Relaxed surfaces of La7Si5Rh4Ru3Na (Imm2)

Miller indices refer to the conventional cell with roughly a = 4.2 Å, b = 4.2 Å, c = 53.1 Å. A slab's termination, or an adsorbate's site, needn't be the most stable one. Unless it was free, the lattice is the bulk crystal's, which may come from another functional.

A (001) slab (7 La, 1 Na, 4 Rh, 3 Ru and 5 Si atoms), relaxed in r2SCAN with the first 12 atoms held:
20
Lattice="4.1328 0 0 0 4.2163 0 0 0 39.779" pbc="T T F"
Rh 0 0 12.793
Ru 2.066 2.108 12.818
Si 2.066 0 14.04
La 0 2.108 15.207
La 2.066 0 17.766
Rh 0 2.108 18.232
Rh 0 0 20.026
La 2.066 2.108 21.031
Si 0 0 22.365
Rh 2.066 0 23.741
La 0 2.108 24.595
La 2.066 0 27.333
Na 0 2.108 7.689
La 2.066 0 10.455
Si 0 2.108 11.612
Si 0 2.108 28.456
Ru 0 0 29.623
Ru 2.066 2.108 29.657
Si 2.066 0 30.818
La 0 2.108 31.911

A (112) slab (28 La, 4 Na, 16 Rh, 12 Ru and 20 Si atoms), relaxed in r2SCAN with the first 31 atoms held:
80
Lattice="5.904 0 0 -0.059 26.9302 0 0 0 26.7707" pbc="T T F"
La 1.506 5.911 11.147
Si 4.458 7.028 11.27
Si 1.506 9.356 11.527
La 4.458 10.51 11.654
Rh 0 25.417 11.813
Na 1.506 13.123 11.942
La 2.952 26.416 11.923
Si 0.059 0.812 12.07
La 4.458 15.75 12.232
Si 1.506 16.884 12.357
Si 4.458 19.306 12.624
La 1.506 20.466 12.752
Ru 0.059 8.032 12.866
Ru 3.011 8.067 12.87
La 4.458 23.009 13.032
Rh 1.506 23.472 13.083
Rh 4.517 2.018 13.687
La 1.565 2.867 13.781
Ru 0.059 17.929 13.957
Rh 3.011 17.905 13.954
La 4.517 5.588 14.081
Si 1.565 6.705 14.204
Si 4.517 9.032 14.461
La 1.565 10.186 14.588
Rh 3.011 25.094 14.747
Na 4.517 12.799 14.876
La 0.059 26.092 14.857
Si 3.07 0.488 15.003
La 1.565 15.427 15.166
Si 4.517 16.56 15.291
Si 1.565 18.982 15.558
La 4.374 6.463 7.987
La 1.128 3.564 8.197
Ru 0.06 18.586 8.266
Rh 2.993 18.608 8.251
Rh 4.238 3.114 8.428
Si 1.435 7.128 8.389
La 1.475 10.336 8.361
Si 4.425 9.746 8.666
Na 4.434 13.261 8.963
La 1.473 16.391 9.016
Si 2.879 1.171 9.126
Rh 2.985 25.788 9.185
La 5.786 26.699 9.189
Si 4.465 17.243 9.47
La 4.507 20.708 9.461
Si 1.521 19.703 9.754
Ru 2.96 8.33 9.855
Ru 0.005 8.361 9.87
La 1.629 23.275 10.253
Rh 4.316 23.704 10.338
Rh 1.439 2.365 10.755
La 4.353 3.319 10.947
Ru 2.987 18.263 11.045
Rh 0.039 18.268 11.054
La 4.526 20.169 15.628
Ru 0.102 7.694 15.818
Ru 3.042 7.682 15.818
La 1.578 22.626 15.962
Rh 4.618 23.226 16.055
Rh 1.736 1.668 16.539
La 4.696 2.574 16.594
Rh 0.086 17.623 16.899
Ru 3.036 17.626 16.916
Si 4.542 6.308 17.113
Si 1.58 8.671 17.405
La 1.603 5.373 17.568
La 3.176 25.754 17.618
Si 0.366 0.19 17.743
Rh 0.362 24.824 17.699
La 4.541 9.529 17.836
Na 1.564 12.827 17.91
Si 1.573 16.225 18.161
Si 4.521 18.929 18.387
Ru 3.056 7.325 18.647
Ru 0.073 7.376 18.656
La 4.51 15.833 18.663
La 4.386 22.288 18.704
Rh 1.915 22.69 18.703
La 1.595 19.575 18.789

A (001) slab (7 La, 1 Na, 4 Rh, 3 Ru and 5 Si atoms), relaxed in r2SCAN with the first 12 atoms held:
20
Lattice="4.1328 0 0 0 4.2163 0 0 0 39.7648" pbc="T T F"
La 2.066 0 12.564
La 0 2.108 15.123
Rh 2.066 0 15.588
Rh 2.066 2.108 17.383
La 0 0 18.387
Si 2.066 2.108 19.722
Rh 0 2.108 21.098
La 2.066 0 21.952
La 0 2.108 24.689
Si 2.066 0 25.813
Ru 0 0 27.021
Ru 2.066 2.108 26.986
La 0 2.108 7.872
Si 2.066 0 8.952
Ru 0 0 10.184
Rh 2.066 2.108 10.162
Si 0 2.108 11.411
Si 0 2.108 28.146
La 2.066 0 29.323
Na 0 2.108 32.053

A (118) slab (28 La, 4 Na, 16 Rh, 12 Ru and 20 Si atoms), relaxed in r2SCAN with the first 35 atoms held:
80
Lattice="5.904 0 0 2.7159 29.2558 0 0 0 26.8582" pbc="T T F"
Rh 3.247 10.824 11.368
Ru 6.199 10.847 11.378
Rh 6.14 18.633 11.586
Rh 7.587 22.627 11.735
La 1.801 8.097 11.777
Si 1.86 1.02 11.882
La 4.694 15.97 12.024
La 3.188 19.552 11.991
La 4.635 23.409 12.079
Si 4.753 9.14 12.238
Rh 1.742 16.396 12.212
La 4.812 2.082 12.35
Si 6.14 20.773 12.529
Ru 3.129 28.61 12.76
Ru 6.081 28.642 12.775
Si 1.801 11.369 13.221
La 7.587 25.914 13.184
Na 1.86 4.487 13.411
Si 4.635 26.942 13.637
La 4.753 12.437 13.692
Rh 6.258 9.633 14.068
Ru 3.306 9.656 14.078
Rh 3.247 17.442 14.286
Rh 4.694 21.436 14.435
La 4.812 6.906 14.478
Si 7.587 29.084 14.582
La 1.801 14.779 14.724
La 6.199 18.361 14.692
La 7.646 22.218 14.78
Si 1.86 7.949 14.938
Rh 4.753 15.205 14.912
La 1.919 0.891 15.051
Si 3.247 19.582 15.23
Ru 6.14 27.419 15.461
Ru 3.188 27.451 15.475
Si 1.782 14.079 7.945
La 4.724 14.972 8.075
Na 1.749 7.293 8.169
La 4.706 9.993 8.741
Rh 6.267 12.37 8.844
Ru 3.153 12.365 8.867
Si 4.803 2.272 9.165
Rh 3.258 19.609 9.197
La 1.786 17.123 9.334
La 1.848 3.037 9.414
La 6.014 20.645 9.449
Si 1.761 10.529 9.544
Rh 4.739 17.315 9.55
Rh 4.524 23.877 9.573
La 7.203 24.395 9.568
Si 3.05 21.894 9.742
Ru 0.307 0.654 10.126
Ru 3.404 0.656 10.131
La 4.575 27.474 10.057
Na 4.773 5.6 10.177
Si 4.721 12.653 10.623
Si 7.528 28.148 10.945
La 1.777 13.695 11.094
La 4.673 24.635 15.784
Si 4.782 10.201 15.91
Si 7.634 25.625 16.21
Na 4.79 3.521 16.381
La 1.843 10.923 16.602
Ru 6.151 8.329 16.653
Rh 3.381 8.375 16.689
Rh 6.455 16.289 17.012
Rh 1.917 20.282 17.055
La 3.462 17.197 17.234
La 4.634 13.639 17.294
Si 4.68 27.668 17.297
La 1.793 6.017 17.438
Rh 2.256 14.12 17.415
La 4.844 21.069 17.469
Si 4.762 6.723 17.662
Si 6.492 18.468 17.75
Ru 3.3 25.824 18.003
Ru 6.094 25.849 18.008
La 7.63 28.075 18.279
La 7.687 23.443 18.904
Si 4.728 24.129 18.941

A (011) slab (21 La, 3 Na, 12 Rh, 9 Ru and 15 Si atoms), relaxed in r2SCAN with the first 22 atoms held:
60
Lattice="4.1328 0 0 2.0664 26.8509 0 0 0 27.9528" pbc="T T F"
Na 2.066 13.693 11.726
Si 2.066 9.921 12.023
Ru 4.133 8.71 12.119
La 2.066 6.328 12.306
Rh 2.066 3.313 12.544
La 4.133 0.523 12.763
La 4.133 23.82 13.043
Si 4.133 19.971 13.346
Ru 2.066 18.767 13.441
La 4.133 16.479 13.621
La 4.133 11.223 14.035
Rh 2.066 8.9 14.218
Si 4.133 7.657 14.316
La 4.133 3.942 14.609
Rh 2.066 1.69 14.786
Si 4.133 26.209 14.97
Rh 2.066 24.837 15.078
La 2.066 21.257 15.36
Ru 4.133 18.968 15.54
Si 2.066 17.802 15.632
Na 2.066 14.024 15.929
Si 2.066 10.252 16.227
Si 2.066 9.082 7.61
La 2.066 5.928 7.865
Ru 4.133 8.085 8.075
Rh 2.066 3.653 8.493
La 4.133 0.454 8.723
La 4.133 17.024 8.814
La 4.133 23.455 9.031
Si 4.133 19.967 9.174
Ru 2.066 18.745 9.317
La 4.133 10.557 9.486
Rh 2.066 8.422 10.072
Rh 2.066 1.481 10.179
Si 4.133 7.193 10.228
La 4.133 3.827 10.548
Rh 2.066 24.592 10.575
Si 4.133 25.974 10.773
La 2.066 21.032 11.181
Ru 4.133 18.649 11.339
Si 2.066 17.496 11.388
Ru 4.133 9.052 16.303
Rh 2.066 3.837 16.593
La 2.066 6.591 16.604
La 4.133 0.77 16.912
La 4.133 24.215 17.402
Si 4.133 20.39 17.537
Ru 2.066 19.176 17.647
La 4.133 16.891 17.885
Rh 2.066 9.071 18.296
Si 4.133 7.941 18.584
La 4.133 11.002 18.56
Rh 2.066 2.197 18.658
La 4.133 3.934 18.968
Rh 2.066 25.67 19.081
Si 4.133 26.766 19.329
Ru 4.133 19.299 19.669
Si 2.066 18.131 19.914
La 2.066 21.083 20.054
Na 2.066 15.057 20.557

A (101) slab (21 La, 3 Na, 12 Rh, 9 Ru and 15 Si atoms), relaxed in r2SCAN with the first 22 atoms held:
60
Lattice="4.2163 0 0 -2.1081 26.8477 0 0 0 27.7504" pbc="T T F"
La 0 23.083 11.689
La 2.108 26.338 11.941
Rh 2.108 2.193 12.149
La 2.108 5.774 12.426
Ru 0 8.098 12.605
Si 2.108 9.229 12.692
Na 2.108 13.007 12.984
Si 2.108 16.78 13.275
Rh 0 17.966 13.367
La 2.108 20.373 13.553
Rh 2.108 23.388 13.785
Rh 0 25.177 13.924
Si 2.108 0.661 14.104
La 0 2.885 14.275
Si 0 6.735 14.572
Ru 2.108 7.904 14.663
La 0 10.227 14.842
La 0 15.484 15.248
Ru 2.108 17.832 15.429
Si 0 19.05 15.523
La 0 22.765 15.81
La 2.108 26.02 16.061
La 2.108 6.693 7.879
La 2.108 26.75 8.129
Rh 2.108 2.33 8.289
Ru 0 8.426 8.516
Si 2.108 9.587 8.453
Na 2.108 12.975 8.46
Si 2.108 17.525 8.999
Rh 0 18.53 9.345
La 2.108 20.627 9.283
Rh 0 25.571 9.692
La 0 3.318 10.012
Rh 2.108 23.773 10.009
Si 2.108 1.003 10.139
Si 0 7.017 10.436
Ru 2.108 8.184 10.505
La 0 10.492 10.613
La 0 15.987 10.923
Ru 2.108 18.29 11.32
Si 0 19.484 11.478
Rh 2.108 2.088 16.185
La 2.108 5.414 16.587
Ru 0 7.75 16.753
Si 2.108 8.861 16.867
Na 2.108 12.655 17.426
Si 2.108 16.44 17.372
Rh 0 17.617 17.471
Rh 0 25.046 17.823
La 2.108 20.041 17.88
Rh 2.108 23.111 17.875
Si 2.108 0.53 18.075
La 0 2.678 18.271
Si 0 6.15 18.725
Ru 2.108 7.343 18.724
Ru 2.108 17.586 19.445
La 0 8.99 19.458
La 0 23.125 19.61
Si 0 18.729 19.772
La 0 15.813 19.888

A (010) slab (35 La, 5 Na, 20 Rh, 15 Ru and 25 Si atoms), relaxed in r2SCAN with the first 20 atoms held:
100
Lattice="4.1328 0 0 0 53.536 0 0 0 24.0726" pbc="T T F"
Rh 2.066 1.197 12.036
La 0 3.457 12.036
Si 0 7.183 12.036
Rh 2.066 8.43 12.036
La 0 10.76 12.036
La 0 16.032 12.036
Ru 2.066 18.327 12.036
Si 0 19.535 12.036
La 0 23.396 12.036
La 2.066 26.96 12.036
Rh 0 29.759 12.036
La 0 32.784 12.036
Ru 2.066 35.173 12.036
Si 0 36.387 12.036
Na 0 40.171 12.036
Si 0 43.961 12.036
Ru 2.066 45.13 12.036
La 0 47.426 12.036
Rh 0 51.018 12.036
Si 2.066 52.394 12.036
La 0 16.942 7.277
La 0 46.788 7.352
La 0 10.05 7.535
Na 0 40.507 7.499
La 0 32.794 7.63
Si 2.066 52.634 7.629
La 0 3.12 7.658
Si 0 36.067 7.692
Si 0 7.037 7.813
Si 0 43.856 7.762
Ru 2.066 18.617 7.914
Si 0 19.849 7.855
Ru 2.066 45.051 7.902
Rh 2.066 8.215 7.984
La 0 23.354 8.043
La 2.066 27.209 8.043
Rh 0 30.456 8.021
Ru 2.066 34.994 7.951
Rh 0 51.573 7.966
Rh 2.066 1.437 8.085
Na 2.066 13.522 9.593
Rh 0 28.134 9.572
Rh 2.066 24.355 9.687
La 2.066 37.406 9.729
La 2.066 50.276 9.79
La 2.066 5.884 9.878
Si 2.066 17.21 9.889
Ru 0 18.367 9.926
La 2.066 42.817 9.877
Ru 0 45.136 9.921
Si 2.066 46.346 9.92
La 0 0.13 9.976
Ru 0 8.4 9.954
Si 2.066 9.602 9.956
La 2.066 20.724 9.954
Si 0 25.732 9.975
Si 2.066 33.865 10.002
Rh 0 35.098 9.97
Rh 2.066 3.147 10.082
La 2.066 30.455 10.055
Rh 2.066 3.147 13.991
La 2.066 30.455 14.018
La 0 0.13 14.096
Ru 0 8.4 14.118
Si 2.066 9.602 14.116
Ru 0 18.367 14.146
La 2.066 20.724 14.119
Si 0 25.732 14.098
Si 2.066 33.865 14.071
Rh 0 35.098 14.102
La 2.066 5.884 14.194
Si 2.066 17.21 14.184
La 2.066 42.817 14.196
Ru 0 45.136 14.152
Si 2.066 46.346 14.153
La 2.066 37.406 14.344
La 2.066 50.276 14.282
Rh 2.066 24.355 14.386
Na 2.066 13.522 14.479
Rh 0 28.134 14.5
Rh 2.066 1.437 15.987
La 0 23.354 16.029
La 2.066 27.209 16.03
Rh 2.066 8.215 16.089
Rh 0 30.456 16.051
Ru 2.066 34.994 16.121
Rh 0 51.573 16.107
Ru 2.066 18.617 16.159
Si 0 19.849 16.217
Ru 2.066 45.051 16.17
Si 0 7.037 16.259
Si 0 43.856 16.311
La 0 3.12 16.414
La 0 32.794 16.443
Si 0 36.067 16.381
Si 2.066 52.634 16.443
La 0 10.05 16.537
Na 0 40.507 16.573
La 0 46.788 16.72
La 0 16.942 16.796

A (015) slab (21 La, 3 Na, 12 Rh, 9 Ru and 15 Si atoms), relaxed in r2SCAN with the first 24 atoms held:
60
Lattice="4.1328 0 0 2.0664 28.7686 0 0 0 27.1428" pbc="T T F"
La 4.133 1.724 11.396
La 4.133 18.779 11.477
La 2.066 23.856 11.743
Si 2.066 12.04 11.865
La 4.133 5.533 12.161
Ru 4.133 10.91 12.31
Ru 4.133 21.72 12.584
La 4.133 27.176 12.702
Rh 2.066 3.431 12.989
Si 2.066 20.632 13.013
La 2.066 8.687 13.185
La 4.133 13.874 13.408
Si 2.066 1.255 13.846
Si 4.133 23.583 14.116
Rh 2.066 5.873 14.293
Rh 2.066 11.705 14.262
Na 2.066 17.105 14.401
Rh 2.066 28.743 14.35
Ru 2.066 22.459 14.559
Si 4.133 10.545 14.719
La 4.133 3.269 15.319
La 4.133 20.324 15.4
La 2.066 25.401 15.666
Si 2.066 13.585 15.788
La 2.066 21.436 7.619
Si 2.066 10.164 7.897
La 4.133 3.499 8.296
Ru 4.133 9.274 8.602
Ru 4.133 20.102 8.807
La 2.066 7.277 8.951
La 4.133 25.701 8.992
Si 2.066 18.929 9.146
Rh 2.066 2.116 9.226
La 4.133 12.037 9.302
Si 4.133 28.572 9.855
Na 2.066 15.845 10.08
Si 4.133 22.086 10.179
Rh 2.066 27.081 10.266
Rh 2.066 4.564 10.389
Rh 2.066 10.072 10.44
Ru 2.066 20.952 10.622
Si 4.133 8.918 10.928
La 4.133 7.232 15.78
Ru 4.133 12.476 16.212
Ru 4.133 23.266 16.518
La 4.133 28.715 16.735
Si 2.066 22.203 16.973
Rh 2.066 5.19 17.113
La 2.066 10.151 17.467
La 4.133 15.119 17.696
Si 2.066 2.935 17.801
Rh 2.066 7.802 17.763
Rh 4.133 1.913 17.983
Si 4.133 25.401 17.951
Rh 2.066 13.183 18.083
Ru 2.066 24.214 18.317
Na 2.066 19.198 18.456
Si 4.133 12.272 18.709
La 4.133 5.078 18.923
La 4.133 22.921 19.533

A (103) slab (21 La, 3 Na, 12 Rh, 9 Ru and 15 Si atoms), relaxed in r2SCAN with the first 20 atoms held:
60
Lattice="4.2163 0 0 -2.1081 27.4765 0 0 0 27.32" pbc="T T F"
Si 0 4.716 11.846
Ru 2.108 5.858 12.111
Si 2.108 14.842 12.07
La 2.108 24.492 12.184
Rh 0 16.001 12.339
La 0 8.128 12.637
Rh 0 27.132 12.796
La 2.108 18.352 12.883
La 2.108 3.155 13.606
Rh 2.108 21.299 13.566
La 0 13.264 13.826
Rh 0 23.047 13.971
Ru 0 5.426 14.132
Si 2.108 6.531 14.388
Ru 2.108 15.559 14.357
Si 0 25.325 14.498
Si 0 16.749 14.633
La 0 0.022 15.001
Na 2.108 10.223 15.243
La 0 20.379 15.474
Si 0 5.741 7.687
Si 2.108 16.564 7.926
La 0 8.623 8.04
Ru 2.108 6.799 8.13
Rh 0 17.423 8.475
La 2.108 25.262 8.508
La 2.108 19.64 8.6
Rh 2.108 0.253 9.022
La 2.108 4.171 9.311
Rh 2.108 21.899 9.447
La 0 14.668 9.568
Rh 0 23.876 9.855
Ru 0 6.405 10.101
Si 2.108 7.502 10.386
Ru 2.108 16.716 10.376
Si 0 26.109 10.622
Si 0 17.855 10.743
La 0 0.866 10.918
Na 2.108 11.103 10.934
La 0 21.262 11.449
Si 0 3.757 15.873
Si 2.108 13.871 16.048
La 2.108 23.521 16.102
Ru 2.108 4.885 16.158
Rh 0 15.019 16.332
Rh 0 26.379 16.729
La 0 7.099 16.753
La 2.108 17.319 17.163
Rh 2.108 20.34 17.57
Rh 0 22.247 17.726
Ru 0 4.508 18.125
La 2.108 2.61 18.186
Ru 2.108 14.632 18.275
Si 0 24.496 18.335
La 0 12.759 18.405
Si 2.108 5.567 18.535
La 2.108 26.552 18.723
Si 0 15.673 18.8
La 0 20.14 19.296
Na 2.108 8.423 19.702

A (118) slab (28 La, 4 Na, 16 Rh, 12 Ru and 20 Si atoms), relaxed in r2SCAN with the first 34 atoms held:
80
Lattice="5.904 0 0 2.7159 29.2558 0 0 0 28.6958" pbc="T T F"
La 4.694 15.97 12.024
La 3.188 19.552 11.991
La 4.635 23.409 12.079
Si 4.753 9.14 12.238
Rh 1.742 16.396 12.212
La 4.812 2.082 12.35
Si 6.14 20.773 12.529
Ru 3.129 28.61 12.76
Ru 6.081 28.642 12.775
Si 1.801 11.369 13.221
La 7.587 25.914 13.184
Na 1.86 4.487 13.411
Si 4.635 26.942 13.637
La 4.753 12.437 13.692
Rh 6.258 9.633 14.068
Ru 3.306 9.656 14.078
Rh 3.247 17.442 14.286
Rh 4.694 21.436 14.435
La 4.812 6.906 14.478
Si 7.587 29.084 14.582
La 1.801 14.779 14.724
La 6.199 18.361 14.692
La 7.646 22.218 14.78
Si 1.86 7.949 14.938
Rh 4.753 15.205 14.912
La 1.919 0.891 15.051
Si 3.247 19.582 15.23
Ru 6.14 27.419 15.461
Ru 3.188 27.451 15.475
Si 4.812 10.178 15.921
La 4.694 24.723 15.884
Na 4.871 3.296 16.112
Si 7.646 25.751 16.338
La 1.86 11.246 16.392
Si 1.811 14.164 7.961
La 4.753 15.101 8.076
La 4.728 10.149 8.665
Ru 3.187 12.449 8.884
Rh 6.292 12.457 8.864
Rh 3.263 19.619 9.22
La 1.811 17.192 9.292
Rh 4.763 17.281 9.366
La 6.028 20.69 9.441
Si 1.79 10.629 9.546
Rh 4.478 23.983 9.641
La 7.255 24.49 9.605
Si 3.056 21.927 9.735
La 4.566 27.385 10.393
Si 4.75 12.719 10.644
Na 4.76 5.91 10.749
Si 7.524 27.986 11.002
La 1.798 13.742 11.128
Rh 3.293 10.876 11.384
Ru 6.212 10.878 11.381
Rh 6.066 18.635 11.438
La 1.8 8.233 11.72
Rh 7.578 22.624 11.708
Si 1.867 1.074 12.053
Rh 3.362 8.425 16.686
Ru 6.187 8.361 16.659
Rh 6.425 16.324 17.019
Rh 1.915 20.261 17.053
La 1.793 5.979 17.349
La 4.717 13.73 17.329
La 3.437 17.246 17.256
Si 4.688 27.805 17.318
Rh 2.271 14.184 17.386
La 4.865 21.105 17.358
Si 4.76 6.793 17.624
Si 6.451 18.501 17.764
La 7.635 28.808 17.779
Ru 3.225 26.107 18.179
Ru 6.172 26.115 18.181
Na 1.971 1.973 18.743
Si 4.716 24.374 18.972
La 7.681 23.354 19.062
Si 7.657 26.535 19.996
Ru 3.231 24.868 20.746
Ru 6.165 24.895 20.764
La 4.711 27.135 20.756
